Relaxed structures from a DFT study of N on O's site in amorphous In-Zn oxide (In:Zn = 5:1)

They can include metastable forms and reference structures, such as a clean host or a free molecule. Learned potentials proposed many of the starting structures, and made any amorphous part.

A periodic cell (In60NO101Zn12, charge -1), relaxed in HSE06:
174
Lattice="13.2377 0 0 0 13.2377 0 0 0 13.2377" pbc="T T T"
In 3.381 5.651 0.073
O 0.446 9.529 0.082
In 3.21 12.929 0.109
O 12.116 4.235 0.169
O 5.363 6.435 0.224
O 9.417 0.942 0.297
O 11.38 7.281 0.296
In 5.718 8.41 0.369
O 4.964 11.891 0.395
O 12.343 0.812 0.503
In 13.115 6.063 0.561
O 6.721 1.808 0.736
In 7.575 13.167 0.78
O 3.697 9.107 0.886
In 13.177 2.647 1.02
Zn 0.797 11.319 1.02
O 3.676 1.407 1.056
In 8.97 7.113 1.113
In 11.696 9.32 1.078
O 9.13 11.607 1.168
O 4.418 4.052 1.272
O 7.629 4.378 1.332
In 10.794 13.01 1.347
O 1.893 6.39 1.429
O 12.196 11.381 1.816
O 1.588 3.406 1.983
In 5.848 5.422 1.951
O 6.299 9.543 1.969
O 2.52 11.763 2.04
O 9.485 8.968 2.055
In 4.646 10.961 2.242
O 7.271 6.974 2.447
In 2.918 8.008 2.472
O 6.753 12.054 2.461
In 7.266 2.794 2.63
In 3.494 2.603 2.672
O 11.953 2.739 2.736
O 12.775 5.808 2.707
In 8.153 10.519 2.743
O 9.878 6.243 2.811
In 11.025 4.548 3.132
O 4.437 6.681 3.123
O 12.06 9.045 3.087
O 8.087 0.964 3.178
O 11.05 0.137 3.387
In 1.345 4.773 3.44
O 5.44 1.949 3.593
In 5.933 8.243 3.615
O 9.124 3.549 3.69
O 6.436 4.522 3.82
O 1.584 8.757 3.802
O 4.177 9.416 3.787
In 10.215 8.46 3.937
In 11.866 11.425 3.941
O 2.282 1.359 3.976
In 8.165 5.684 3.979
In 13.18 7.536 4.017
In 2.446 12.537 3.988
In 6.359 0.11 4.056
In 12.914 1.466 4.072
O 4.603 12.147 4.105
In 9.724 1.546 4.255
O 3.319 4.098 4.267
O 9.767 10.644 4.298
O 0.266 12.795 4.492
O 7.1 9.749 4.707
O 0.519 3.275 4.908
O 1.177 6.16 4.899
In 4.62 5.68 5.067
O 11.023 4.917 5.191
O 6.328 6.972 5.205
O 9.03 7.244 5.177
Zn 5.468 2.758 5.357
O 11.677 7.955 5.421
Zn 5.518 10.911 5.402
O 11.41 2.053 5.481
In 2.762 9.315 5.485
O 2.199 11.323 5.633
In 2.35 2.641 5.703
O 9.429 0.227 5.936
O 6.927 12.339 5.913
O 7.228 2.106 6.038
O 12.153 11.024 6.009
In 8.946 11.372 6.146
In 12.363 3.856 6.31
O 3.51 7.167 6.277
In 7.572 8.313 6.261
O 5.534 4.399 6.504
In 10.564 6.415 6.473
O 4.113 1.94 6.554
O 4.566 9.92 6.728
In 0.598 12.206 6.708
O 1.059 8.566 6.834
In 1.609 6.217 6.914
In 12.26 9.257 7.027
O 1.38 1.052 7.11
In 7.766 3.73 7.122
O 2.364 4.263 7.078
O 9.031 9.525 7.137
In 10.713 1.231 7.252
O 12.716 5.622 7.319
In 7.676 0.582 7.37
O 8.788 5.489 7.35
Zn 4.76 8.02 7.518
Zn 3.226 0.761 7.846
In 4.19 3.796 8.022
O 11.144 7.672 8.008
O 6.62 7.801 8.009
O 12.199 0.055 8.078
O 11.881 2.867 8.107
O 9.142 2.321 8.166
O 8.938 12.259 8.182
O 1.163 11.022 8.37
Zn 4.52 10.8 8.521
In 0.28 1.796 8.81
In 1.8 8.987 8.76
In 7.45 6.116 8.902
O 11.489 10.165 8.948
O 3.579 12.479 8.942
O 6.82 4.106 8.96
O 1.271 6.859 8.972
O 3.852 8.875 9.082
In 9.806 8.944 9.056
In 12.446 6.433 9.236
O 3.863 2.144 9.259
O 6.838 0.821 9.353
O 3.979 5.349 9.382
In 11.172 12.137 9.457
Zn 10.434 3.204 9.619
O 5.905 11.503 9.772
Zn 4.923 0.444 9.895
O 1.108 3.549 9.874
O 8.967 7.207 9.995
In 7.891 12.114 10.038
Zn 7.328 2.567 10.091
O 1.335 0.66 10.201
In 1.793 11.794 10.243
O 11.285 4.964 10.295
In 2.185 5.633 10.477
O 8.57 9.984 10.46
O 6.207 6.608 10.552
Zn 4.484 7.701 10.577
O 11.723 7.881 10.618
O 1.168 9.533 10.627
O 11.751 1.931 10.812
Zn 5.239 4.842 10.798
O 9.758 12.77 10.798
O 12.723 11.897 10.852
In 2.584 2.331 10.965
In 7.456 8.223 11.048
O 9.024 2.887 11.102
In 12.482 9.775 11.262
In 12.821 3.784 11.418
O 3.241 10.921 11.546
In 10.563 6.521 11.622
O 4.142 0.931 11.691
Zn 10.024 1.245 11.744
O 6.311 3.464 11.663
O 0.462 5.691 11.741
O 5.631 9.099 11.651
In 5.314 11.157 11.732
O 3.525 4.075 11.847
N 3.045 7.14 11.763
In 13.167 0.49 11.884
O 7.356 11.925 12.194
O 0.946 2.359 12.386
In 2.358 9.068 12.361
O 10.904 10.073 12.554
In 8.93 10.532 12.587
In 8.115 3.892 12.686
O 8.971 5.833 12.664
O 1.35 12.442 12.739
In 4.965 2.489 13.046
O 8.001 8.59 13.014
